Relaxed structures: amorphous SiO2/HfO2 with an oxide layer of 75% Yb and 25% P

Each slab has the added oxide between SiO2 below and HfO2 above. Learned potentials melted, quenched and relaxed it. DFT then relaxed only its middle, for up to 12 steps.

A slab (Hf24O110P2Si24Yb6), relaxed in r2SCAN:
166
Lattice="10.5 0 0 0 10.5 0 0 0 29" pbc="T T F"
O 1.498 8.148 5.013
O 4.139 8.991 5.143
O 9.318 9.075 5.115
O 3.448 6.298 5.433
O 6.758 9.815 5.383
Si 2.994 7.885 5.616
Si 0.307 8.926 5.804
O 0.81 10.486 5.907
Si 8.231 9.89 6.041
Si 5.265 9.789 6.069
O 5.073 0.924 6.243
O 8.931 0.849 6.433
O 4.364 3.748 6.474
O 0.397 2.699 6.685
Si 3.603 5.219 6.694
Si 0.012 1.104 6.796
Si 4.455 2.186 7.08
O 2.082 4.79 7.124
O 2.825 8.132 7.224
O 10.45 8.149 7.223
O 2.952 1.601 7.279
O 5.263 8.869 7.446
O 8.076 9.159 7.474
Si 1.056 3.74 7.794
O 4.382 6.175 7.802
O 8.307 6.559 7.894
Si 4.171 7.804 8.082
Si 9.045 8.014 8.052
O 0.596 0.721 8.294
O 5.297 2.321 8.479
Si 2.056 1.378 8.612
O 6.665 4.502 8.594
O 10.365 4.466 8.601
O 1.786 2.933 9.017
Si 7.554 5.781 9.111
Si 6.021 3.315 9.512
O 9.362 8.144 9.607
O 3.88 8.179 9.594
O 2.847 0.667 9.792
O 6.544 6.708 9.996
Si 10.071 4.498 10.191
O 8.682 5.333 10.193
O 7.165 2.525 10.373
O 4.952 3.851 10.632
O 9.726 3.013 10.85
O 0.76 5.199 11.022
Si 3.719 8.207 11.197
Si 9.346 8.409 11.198
Si 3.005 0.693 11.396
Si 8.26 2.78 11.538
O 9.588 9.945 11.461
O 2.627 7.082 11.577
Si 6.532 7.198 11.561
O 7.92 7.949 11.839
O 5.206 8.069 11.777
O 3.23 9.638 11.783
O 4.282 1.616 11.866
O 0.005 7.515 11.906
Si 1.198 6.438 12.011
Si 4.478 3.232 12.07
O 1.77 1.147 12.302
O 8.024 4.143 12.353
O 8.245 1.671 12.732
O 3.114 3.833 12.66
O 6.313 6.024 12.651
Yb 10.38 0.468 12.975
O 5.631 3.567 13.191
Si 6.829 4.663 13.274
O 1.356 5.885 13.521
O 0.968 9.549 14.049
O 6.956 10.431 14.02
Hf 1.864 4.009 14.135
O 10.32 3.698 14.233
O 4.625 9.677 14.221
Si 7.744 1.319 14.341
Yb 2.755 0.112 14.42
O 7.658 4.912 14.706
O 6.578 8.082 14.692
P 5.991 9.476 14.814
O 9.246 0.968 14.867
O 1.857 2.087 14.908
Si 9.276 4.564 15.123
O 6.927 2.333 15.263
O 9.801 6.022 15.536
O 3.148 7.082 15.507
Yb 1.008 8.06 15.572
O 5.177 5.415 15.805
O 2.756 4.647 15.865
Yb 7.969 7.157 15.995
P 3.762 5.878 16.132
Yb 0.152 1.89 16.15
O 9.489 8.636 16.165
O 2.349 9.729 16.235
O 6.017 9.927 16.265
O 9.113 3.554 16.427
Yb 6.34 3.738 16.847
O 0.33 0.491 17.742
O 7.867 5.462 17.733
O 3.686 5.932 17.698
O 0.896 3.071 17.82
O 4.326 3.333 17.788
O 7.529 8.114 17.831
O 0.936 8.345 17.885
O 7.886 0.166 18.019
O 0.805 5.572 18.047
O 4.383 8.382 17.979
Hf 9.493 9.365 18.033
O 4.28 0.438 18.147
Hf 9.66 4.433 18.25
Hf 2.7 9.489 18.195
Hf 2.544 4.205 18.286
Hf 6.019 9.571 18.274
O 6.534 2.689 18.723
Hf 4.572 1.948 19.308
O 9.437 2.783 19.347
Hf 0.793 1.565 19.439
Hf 7.633 6.781 19.441
Hf 7.904 1.463 19.515
Hf 4.353 6.949 19.49
Hf 0.842 7.004 19.472
O 9.487 7.954 19.485
O 2.642 2.687 19.615
O 2.598 8.001 19.72
O 2.196 0.145 19.818
O 6.053 8.133 19.801
O 6.082 0.417 19.933
O 2.6 5.449 19.922
O 9.432 5.507 19.934
O 5.959 5.596 19.867
O 9.616 0.253 19.962
O 0.775 1.446 21.561
O 4.261 1.439 21.556
O 7.78 1.441 21.561
O 0.777 6.695 21.556
O 4.277 6.691 21.559
O 7.758 6.694 21.561
O 4.27 4.162 21.742
O 7.765 4.168 21.748
O 0.775 9.418 21.748
O 0.771 4.172 21.759
O 4.274 9.415 21.75
O 7.777 9.418 21.758
Hf 2.524 0.036 22.041
Hf 6.023 0.029 22.04
Hf 9.527 0.037 22.047
Hf 2.523 5.285 22.04
Hf 6.016 5.288 22.044
Hf 9.518 5.283 22.041
Hf 0.772 2.7 23.145
Hf 4.268 2.699 23.137
Hf 7.768 2.702 23.139
Hf 4.273 7.948 23.143
Hf 7.772 7.947 23.145
Hf 0.775 7.952 23.139
O 2.519 1.408 23.517
O 6.018 1.407 23.503
O 9.525 1.409 23.518
O 2.525 6.658 23.511
O 6.018 6.656 23.521
O 9.521 6.658 23.507
O 6.015 3.848 23.568
O 9.514 3.849 23.567
O 2.525 3.85 23.568
O 2.523 9.1 23.569
O 6.022 9.098 23.57
O 9.528 9.098 23.57

A slab (Hf24O110P2Si24Yb6), relaxed in r2SCAN:
166
Lattice="10.5 0 0 0 10.5 0 0 0 30" pbc="T T F"
O 9.98 6.447 5.433
O 8.835 9.25 5.453
O 1.002 4.284 5.779
O 8.344 1.584 5.86
Si 9.176 7.733 6.071
O 4.013 0.08 6.234
O 3.7 4.014 6.196
O 8.813 4.104 6.174
O 5.351 8.254 6.227
O 2.123 1.965 6.299
Si 10.143 5.045 6.273
O 7.734 7.048 6.263
Si 8.335 0.041 6.382
O 6.27 3.27 6.444
Si 2.203 3.553 6.604
Si 7.845 2.907 6.695
O 1.362 9.98 6.658
O 6.756 10.362 6.721
O 5.545 5.747 6.814
Si 2.582 0.539 6.887
Si 6.294 7.138 6.944
Si 5.262 9.753 6.85
Si 5.084 4.227 7.013
O 10.095 8.07 7.368
O 9.394 0.018 7.637
Si 0.196 9.522 7.723
O 10.331 5.324 7.875
O 1.98 3.914 8.193
O 7.871 2.614 8.31
O 4.989 9.603 8.437
O 2.798 0.661 8.486
O 6.611 7.559 8.491
O 4.756 4.007 8.582
Si 0.583 4.335 8.922
O 10.26 2.956 9.095
O 0.914 9.46 9.172
Si 5.874 8.668 9.446
Si 1.917 0.156 9.756
Si 7.55 3.056 9.852
O 6.965 4.601 9.943
Si 5.426 3.933 10.034
Si 9.943 1.827 10.227
O 7.069 9.404 10.223
O 6.084 2.424 10.29
O 9.105 0.436 10.359
O 0.854 4.949 10.361
O 0.959 1.266 10.52
O 4.819 8.174 10.596
O 3.044 10.152 10.742
O 8.746 2.77 10.93
O 4.48 4.525 11.14
Si 8.2 9.921 11.232
Si 3.931 9.122 11.584
O 9.157 8.73 11.764
Si 0.904 5.15 11.963
O 10.399 6.43 12.184
O 2.792 2.828 12.403
O 2.434 5.404 12.422
O 2.806 8.329 12.448
Si 3.575 4.202 12.463
O 7.505 0.071 12.552
O 4.909 9.934 12.589
O 0.107 4.003 12.831
Si 9.753 7.749 12.884
Si 6.149 0.124 13.43
O 1.984 0.24 13.38
O 5.586 1.671 13.617
Si 1.933 9.155 13.553
Yb 1.286 2.228 13.732
O 4.627 4.212 13.714
O 0.461 8.463 13.741
Yb 8.838 4.921 13.789
O 8.697 7.132 13.934
O 7.156 3.818 14.287
Si 5.693 3.156 14.413
O 9.986 1.486 14.683
O 2.749 9.009 14.945
O 6.016 9.981 14.903
O 2.016 4.63 15.003
Yb 3.856 0.558 15.054
O 10.122 5.485 15.396
O 2.446 1.991 15.45
O 9.266 9.768 15.696
O 5.03 2.717 15.85
P 1.042 5.287 15.943
P 9.668 0.733 15.966
Yb 9.785 7.789 16.14
O 1.458 6.761 16.369
Yb 3.186 3.532 16.648
O 8.493 1.403 16.681
O 4.728 7.319 16.678
Hf 3.15 8.303 16.743
O 0.405 0.694 16.913
O 8.002 7.357 17
Yb 6.398 8.796 16.965
O 4.002 10.135 17.059
O 1.034 4.474 17.22
O 6.545 0.024 18.239
O 10.452 7.962 18.233
O 2.87 2.184 18.417
O 3.125 5.032 18.405
O 6.255 2.488 18.606
O 6.294 5.178 18.6
O 2.799 7.654 18.58
Hf 4.779 1.014 18.716
Hf 8.002 1.399 18.659
O 9.8 2.62 18.666
O 9.738 5.532 18.763
Hf 1.134 6.208 18.802
O 6.199 7.712 18.789
Hf 0.778 1.225 18.878
Hf 7.847 6.48 18.904
Hf 4.688 6.366 18.995
O 9.429 0.095 19.302
O 1.353 10.03 19.765
O 4.25 10.188 19.944
Hf 10.043 8.82 20.04
Hf 2.938 3.626 20.114
Hf 6.311 3.773 20.17
Hf 9.749 3.942 20.164
O 1.193 4.787 20.211
Hf 2.94 8.838 20.272
O 4.573 4.828 20.43
O 7.996 4.927 20.407
O 8.455 7.668 20.399
O 1.171 2.295 20.548
O 4.569 2.285 20.496
O 8.039 2.359 20.53
O 4.319 7.412 20.637
O 1.111 7.495 20.552
O 2.847 3.475 22.226
O 6.351 3.48 22.228
O 9.848 3.477 22.222
O 2.862 8.729 22.233
O 6.358 8.731 22.238
O 9.853 8.726 22.235
O 2.853 0.953 22.423
O 6.354 0.956 22.429
O 9.853 0.952 22.417
O 2.853 6.206 22.421
O 6.353 6.207 22.428
O 9.853 6.205 22.421
Hf 1.102 2.071 22.707
Hf 4.602 2.071 22.714
Hf 8.104 2.071 22.711
Hf 1.104 7.322 22.716
Hf 4.605 7.323 22.72
Hf 8.105 7.325 22.721
Hf 2.849 4.736 23.807
Hf 6.352 4.736 23.812
Hf 9.851 4.735 23.805
Hf 2.854 9.987 23.815
Hf 6.355 9.989 23.819
Hf 9.855 9.989 23.813
O 1.101 0.639 24.238
O 4.601 0.639 24.243
O 8.108 0.64 24.24
O 1.1 3.446 24.176
O 4.6 3.446 24.181
O 8.102 3.447 24.18
O 1.102 5.885 24.236
O 4.599 5.885 24.243
O 8.104 5.886 24.241
O 1.107 8.697 24.184
O 4.605 8.699 24.189
O 8.105 8.698 24.193

A slab (Hf24O110P2Si24Yb6), relaxed in r2SCAN:
166
Lattice="10.5 0 0 0 10.5 0 0 0 29" pbc="T T F"
O 6.786 10.088 5.194
O 1.712 0.873 5.322
O 9.535 0.22 5.399
O 4.285 0.281 5.387
O 4.627 8.132 5.453
O 3.583 2.873 5.746
O 4.343 5.45 5.701
O 7.779 2.079 5.753
O 2.183 6.984 5.769
Si 5.308 9.598 5.805
Si 8.001 0.454 5.932
Si 3.167 1.306 5.955
Si 0.483 0.132 6.134
O 9.868 6.897 6.078
Si 3.774 6.914 6.165
O 8.024 4.979 6.345
O 0.832 9.074 6.407
Si 4.42 4.039 6.529
Si 0.841 7.464 6.556
Si 7.532 3.424 6.677
O 5.934 3.531 6.735
Si 8.569 6.41 6.968
O 7.524 7.674 7.209
O 5.565 9.463 7.402
O 7.997 10.326 7.461
O 0.487 0.898 7.581
O 3.092 1.121 7.56
O 3.866 6.94 7.809
O 8.294 2.97 8.028
O 3.903 4.361 8.043
Si 7.041 9.083 7.963
O 1.005 6.893 8.08
Si 1.804 0.98 8.525
O 9.058 6.115 8.478
Si 3.947 5.738 8.916
O 0.309 4.549 9.145
Si 0.03 6.133 9.147
O 1.605 2.325 9.359
Si 8.068 2.493 9.545
O 7.186 1.148 9.595
O 6.966 9.086 9.579
O 2.299 10.315 9.576
O 2.639 5.66 9.902
O 5.171 5.951 9.935
Si 0.5 3.244 10.036
O 9.596 2.417 10.192
O 7.09 3.531 10.311
Si 6.552 10.425 10.448
O 4.918 10.494 10.571
O 0.076 6.766 10.663
Si 3.301 10.399 10.918
O 1.301 3.823 11.377
Si 2.449 4.974 11.352
Si 5.107 5.856 11.574
O 2.735 1.202 11.712
O 3.956 4.543 11.84
O 7.388 10.495 11.823
Si 7.052 3.871 11.89
O 2.869 9.254 11.982
O 6.563 5.408 12.058
O 8.621 3.818 12.243
Si 0.469 6.823 12.264
O 4.602 7.117 12.343
O 1.971 6.101 12.422
O 6.067 3.011 12.816
O 0.784 8.191 13.007
Yb 1.197 10.386 13.021
Yb 3.977 2.363 13.057
O 9.999 5.844 13.103
Si 8.04 0.229 13.292
Si 9.391 4.406 13.501
O 9.545 10.159 13.495
O 4.862 0.562 13.585
Yb 3.183 7.801 13.646
O 10.457 3.246 13.893
O 7.931 1.617 14.037
O 1.954 1.929 14.049
O 7.102 9.649 14.205
O 8.388 4.532 14.73
Si 5.57 10.167 14.689
O 2.168 9.788 14.814
P 1.062 2.838 14.884
O 4.36 3.272 14.986
O 4.742 8.795 15.038
Yb 6.498 2.741 15.067
O 1.724 4.153 15.305
O 3.857 6.266 15.291
Yb 8.713 8.996 15.612
O 9.704 7.115 15.849
O 7.023 7.406 15.826
O 5.925 0.651 15.932
O 0.513 2.073 16.075
P 1.632 9.45 16.207
Hf 3.494 4.476 16.269
O 6.519 4.492 16.311
Hf 8.125 5.794 16.26
O 0.148 9.737 16.326
O 1.938 7.967 16.419
Hf 5.135 7.339 16.481
Hf 0.548 6.723 17.341
O 2.326 10.225 17.371
O 8.011 9.615 17.551
O 2.748 2.831 17.667
O 9.602 5.357 17.698
O 2.123 5.619 17.721
O 4.643 5.616 17.683
O 7.722 2.475 17.858
O 5.232 2.562 17.865
O 4.698 8.631 17.942
Yb 6.401 0.67 17.996
Hf 1.153 1.642 18.012
O 7.211 6.075 18.13
Hf 6.368 4.145 18.314
O 0.123 3.061 18.804
O 10.14 0.544 18.94
O 10.154 7.687 18.857
Hf 3.469 9.572 19.21
Hf 8.947 9.444 19.28
O 4.791 0.547 19.385
Hf 8.961 2.299 19.385
Hf 3.86 2.496 19.363
Hf 3.414 5.742 19.358
Hf 8.716 6.137 19.398
O 2.322 0.892 19.693
O 4.954 4.261 19.748
O 7.72 0.594 19.848
O 7.901 4.199 19.831
O 2.701 7.7 19.78
O 2.448 4.15 19.941
O 7.786 7.823 19.922
O 3.666 2.465 21.485
O 8.917 2.461 21.481
O 3.667 5.964 21.483
O 8.916 5.96 21.481
O 3.666 9.462 21.484
O 8.916 9.46 21.482
O 1.138 2.461 21.68
O 6.389 2.46 21.678
O 1.139 5.963 21.678
O 6.387 5.96 21.677
O 1.138 9.463 21.679
O 6.387 9.461 21.677
Hf 2.251 0.712 21.968
Hf 7.501 0.711 21.963
Hf 2.251 4.214 21.968
Hf 7.502 4.211 21.964
Hf 2.252 7.713 21.966
Hf 7.501 7.711 21.964
Hf 4.916 2.461 23.069
Hf 10.164 2.46 23.067
Hf 4.915 5.96 23.067
Hf 10.164 5.96 23.067
Hf 4.915 9.46 23.068
Hf 10.165 9.46 23.068
O 3.617 0.714 23.442
O 8.867 0.713 23.439
O 3.617 4.217 23.443
O 8.867 4.212 23.44
O 3.618 7.714 23.442
O 8.867 7.711 23.439
O 0.809 0.71 23.491
O 6.059 0.71 23.49
O 0.808 4.211 23.489
O 6.059 4.21 23.489
O 0.809 7.711 23.491
O 6.06 7.71 23.487

A slab (Hf24O110P2Si24Yb6), relaxed in r2SCAN:
166
Lattice="10.5 0 0 0 10.5 0 0 0 29" pbc="T T F"
O 10.209 9.089 5.195
O 7.659 10.104 5.185
O 9.969 1.146 5.283
O 5.818 1.536 5.3
O 5.078 9.391 5.26
O 4.571 6.675 5.376
O 2.568 8.235 5.395
O 1.618 2.688 5.546
O 4.926 4.071 5.747
Si 9.177 10.267 5.716
Si 6.171 0 5.761
O 2.42 5.132 5.787
Si 4.148 8.184 5.85
O 7.561 3.459 5.935
Si 1.2 8.951 5.909
O 1.77 10.483 5.921
Si 0.911 1.338 6.052
Si 6.017 2.934 6.139
Si 4.015 5.354 6.164
Si 1.333 4.062 6.38
O 10.188 4.301 6.387
Si 8.727 3.839 7.024
O 0.701 8.116 7.213
O 6.209 0.022 7.391
O 9.097 10.41 7.356
O 4.386 8.223 7.472
O 0.667 1.459 7.651
O 5.759 2.565 7.71
O 4.184 5.686 7.773
O 1.819 3.884 7.902
O 8.077 5.046 7.885
O 8.884 2.545 7.997
Si 9.695 1.157 8.241
Si 5.887 1.155 8.501
Si 4.749 7.035 8.533
O 1.481 6.263 8.688
O 6.361 6.863 8.743
Si 0.97 7.788 8.748
Si 7.172 5.501 9.13
O 4.516 0.826 9.289
Si 1.329 4.759 9.251
O 2.247 8.653 9.399
O 7.079 0.968 9.54
O 6.211 4.299 9.628
O 10.256 8.169 9.731
O 9.603 1.01 9.851
O 10.299 4.883 9.97
O 4.199 7.095 10.059
O 2.273 4.371 10.519
O 8.018 5.844 10.548
Si 8.184 1.192 10.71
Si 2.937 7.855 10.656
Si 4.498 0.936 10.922
Si 6.252 3.458 11.046
O 7.734 2.743 11.15
O 4.981 2.49 11.212
O 1.639 7.055 11.236
O 2.894 0.706 11.304
Si 0.3 8.055 11.277
Si 9.674 5.475 11.421
O 5.399 10.407 11.698
O 9.766 7.059 11.947
O 0.771 9.483 11.877
O 8.235 0.215 11.955
O 3.288 8.722 12.007
Si 1.93 4.251 12.105
O 6.085 4.68 12.126
Si 7.18 5.862 12.115
Si 2.279 10.042 12.21
O 0.354 4.69 12.389
O 6.739 7.297 12.534
O 2.054 2.825 12.746
O 8.558 5.103 12.667
Yb 6.849 9.396 12.927
O 2.837 5.224 13.078
O 2.35 10.295 13.806
O 7.785 2.854 13.959
Yb 9.679 3.798 14.18
Yb 2.06 1.787 14.44
P 2.748 5.865 14.511
O 1.81 7.058 14.479
Yb 3.604 8.495 14.492
O 5.308 9.638 14.496
O 8.159 9.35 14.614
O 5.409 2.268 14.707
O 0.043 1.925 14.789
O 4.138 6.388 14.817
P 6.775 2.796 15.077
Yb 9.164 0.342 15.351
O 2.267 4.767 15.537
O 7.391 1.525 15.929
O 6.746 4.092 15.889
O 9.421 4.875 15.904
Yb 5.046 0.536 15.99
O 3.07 1.428 16.279
O 3.437 9.109 16.522
Hf 8.026 5.121 17.16
O 8.914 7.037 17.448
O 8.829 10.245 17.492
O 5.71 2.321 17.584
O 0.762 3.123 17.637
Hf 1.946 4.932 17.628
O 1.003 6.766 17.595
O 6.432 6.763 17.635
O 6.192 10.087 17.657
O 1.208 10.196 17.785
O 8.37 3.176 17.877
Hf 2.323 8.307 17.915
Hf 7.638 8.454 17.949
Hf 7.5 1.408 18.049
Hf 2.139 1.616 17.994
O 3.431 6.264 18.077
O 3.18 3.497 18.383
O 3.733 1.074 19.113
O 8.974 5.106 19.117
Hf 5.093 6.665 19.087
Hf 10.134 6.771 19.127
Hf 4.893 2.972 19.183
Hf 9.959 3.256 19.199
O 3.811 8.489 19.244
Hf 10.207 10.213 19.197
Hf 5 10.067 19.31
O 8.982 8.532 19.441
O 9.015 1.374 19.454
O 5.793 4.805 19.543
O 0.973 4.951 19.561
O 0.977 1.437 19.712
O 1.024 8.41 19.656
O 6.334 8.385 19.653
O 6.279 1.318 19.753
O 5.062 3.139 21.313
O 10.312 3.137 21.309
O 5.065 6.638 21.312
O 10.317 6.64 21.311
O 5.065 10.141 21.313
O 10.314 10.142 21.312
O 2.34 3.139 21.511
O 7.591 3.138 21.508
O 2.344 6.637 21.509
O 7.593 6.638 21.506
O 2.343 10.139 21.509
O 7.592 10.139 21.515
Hf 1.229 1.388 21.794
Hf 6.48 1.388 21.798
Hf 1.23 4.888 21.796
Hf 6.479 4.888 21.795
Hf 1.231 8.388 21.795
Hf 6.481 8.388 21.797
Hf 3.815 3.138 22.9
Hf 9.066 3.137 22.896
Hf 3.817 6.637 22.899
Hf 9.066 6.637 22.897
Hf 3.817 10.138 22.898
Hf 9.069 10.137 22.9
O 2.671 1.389 23.322
O 5.113 1.39 23.271
O 7.923 1.39 23.324
O 10.365 1.389 23.268
O 2.67 4.889 23.324
O 5.112 4.887 23.269
O 7.921 4.888 23.319
O 10.362 4.888 23.266
O 2.673 8.389 23.321
O 5.114 8.386 23.269
O 7.922 8.385 23.323
O 10.364 8.39 23.267

A slab (Hf24O110P2Si24Yb6), relaxed in r2SCAN:
166
Lattice="10.5 0 0 0 10.5 0 0 0 30" pbc="T T F"
O 7.376 3.233 5.298
O 6.539 0.26 5.707
Si 7.037 1.801 6.084
O 9.09 5.178 6.199
Si 7.638 4.477 6.34
O 6.461 5.6 6.253
O 8.537 1.467 6.612
O 4.227 7.091 6.712
O 10.352 9.984 6.668
O 5.668 2.308 6.824
O 6.605 8.215 6.771
O 0.634 2.072 6.892
O 10.481 7.232 6.927
Si 6.073 9.755 6.923
Si 5.798 6.813 7.082
O 4.453 9.65 7.06
Si 9.944 0.983 7.198
O 2.06 8.692 7.194
O 3.15 3.108 7.289
O 0.946 4.693 7.3
Si 10.15 5.696 7.324
Si 0.469 8.68 7.444
Si 3.575 8.362 7.53
Si 1.544 3.213 7.63
O 7.687 3.846 7.837
Si 4.573 2.698 7.949
O 6.627 10.364 8.339
O 5.784 6.479 8.689
O 9.738 0.863 8.799
O 9.519 5.755 8.817
O 4.537 1.378 8.905
O 5.279 3.87 8.864
O 0.088 8.867 9.026
O 3.736 7.984 9.119
O 1.504 2.949 9.217
Si 6.876 3.673 9.222
Si 5.978 0.838 9.471
Si 10.364 10.257 9.831
O 6.932 2.125 9.852
Si 4.648 6.864 9.92
O 1.304 0.436 10.191
O 7.849 4.404 10.327
Si 9.11 5.566 10.365
Si 1.343 2.016 10.491
O 3.708 5.811 10.691
O 5.847 10.38 10.726
O 0.081 5.084 11.062
O 5.524 7.61 11.097
O 9.518 10.172 11.195
O 0.007 2.547 11.286
O 2.629 2.285 11.4
O 8.565 6.662 11.354
Si 0.048 3.922 12.193
Si 5.712 0.181 12.282
O 4.925 1.565 12.39
Yb 8.018 2.348 12.646
Si 3.461 2.11 12.723
Si 5.206 7.882 12.673
Yb 2.718 5.618 12.751
Si 9.891 10.214 12.815
O 1.007 9.879 12.934
O 7.117 0.422 12.998
O 9.163 4.107 12.985
O 4.952 9.488 13.012
O 6.451 4.335 13.148
O 3.81 3.649 13.175
O 3.914 7.181 13.184
O 1.197 3.834 13.322
Yb 7.951 6.022 13.263
O 9.742 1.264 13.367
O 6.528 7.598 13.58
O 9.036 9.137 13.605
O 2.755 1.142 13.825
Si 5.178 4.044 14.061
Si 1.861 10.303 14.223
O 1.653 6.388 14.575
Yb 7.289 9.34 14.711
O 7.902 2.455 14.76
O 5.403 2.624 14.879
O 2.503 8.999 14.915
O 4.539 5.151 15.006
Yb 0.466 2.591 15.098
O 8.69 6.468 15.201
O 0.902 0.452 15.384
P 6.7 2.06 15.576
Si 1.874 7.617 15.558
O 6.465 0.583 15.776
O 8.77 9.342 16.287
O 0.531 8.124 16.473
O 2.289 2.855 16.579
O 10.178 3.998 16.651
Yb 3.388 4.795 16.72
O 2.939 7.163 16.723
Hf 8.846 7.349 16.802
O 6.776 2.844 16.896
O 6.841 7.84 16.894
Hf 10.42 10.112 16.978
O 9.87 1.659 17.11
P 9.966 3.031 17.797
O 1.54 0.324 18.207
O 4.407 3.356 18.17
O 1.799 5.376 18.297
O 7.723 0.763 18.417
Hf 2.764 2.027 18.354
O 4.614 5.867 18.399
O 4.545 0.828 18.506
O 8.078 6.27 18.501
Hf 6.227 1.993 18.603
Hf 6.18 7.269 18.633
O 8.796 3.403 18.714
Hf 2.804 7.12 18.727
O 0.68 2.955 18.812
O 9.779 9.334 18.824
O 4.374 8.365 19.023
O 1.547 8.191 19.695
O 6.703 8.808 19.803
O 6.418 3.507 19.906
Hf 4.608 4.499 19.939
Hf 8.073 4.88 19.944
Hf 8.211 10.158 19.881
Hf 1.29 4.571 20.027
Hf 1.034 10.024 19.997
Hf 4.757 10.016 20.04
O 2.869 3.256 20.084
O 6.323 5.953 20.445
O 2.9 0.378 20.49
O 6.325 0.761 20.517
O 9.957 5.437 20.46
O 2.949 5.863 20.503
O 9.905 0.633 20.586
O 1.156 4.655 22.142
O 4.65 4.655 22.141
O 8.153 4.66 22.136
O 1.15 9.906 22.139
O 4.659 9.907 22.137
O 8.149 9.908 22.14
O 1.152 1.931 22.339
O 4.655 1.931 22.333
O 8.153 1.936 22.324
O 1.155 7.18 22.335
O 4.653 7.183 22.331
O 8.152 7.183 22.332
Hf 2.902 0.818 22.622
Hf 6.405 0.815 22.622
Hf 9.9 0.818 22.623
Hf 2.903 6.066 22.627
Hf 6.402 6.067 22.622
Hf 9.902 6.069 22.622
Hf 1.153 3.404 23.727
Hf 4.655 3.4 23.724
Hf 8.153 3.402 23.718
Hf 1.153 8.652 23.722
Hf 4.654 8.652 23.722
Hf 8.152 8.653 23.723
O 2.904 2.253 24.15
O 6.407 2.251 24.147
O 9.898 2.254 24.149
O 2.902 4.694 24.101
O 6.401 4.693 24.092
O 9.901 4.696 24.094
O 6.401 7.502 24.149
O 9.902 7.504 24.148
O 2.903 9.945 24.091
O 6.402 9.944 24.098
O 9.898 9.945 24.095
O 2.904 7.504 24.15
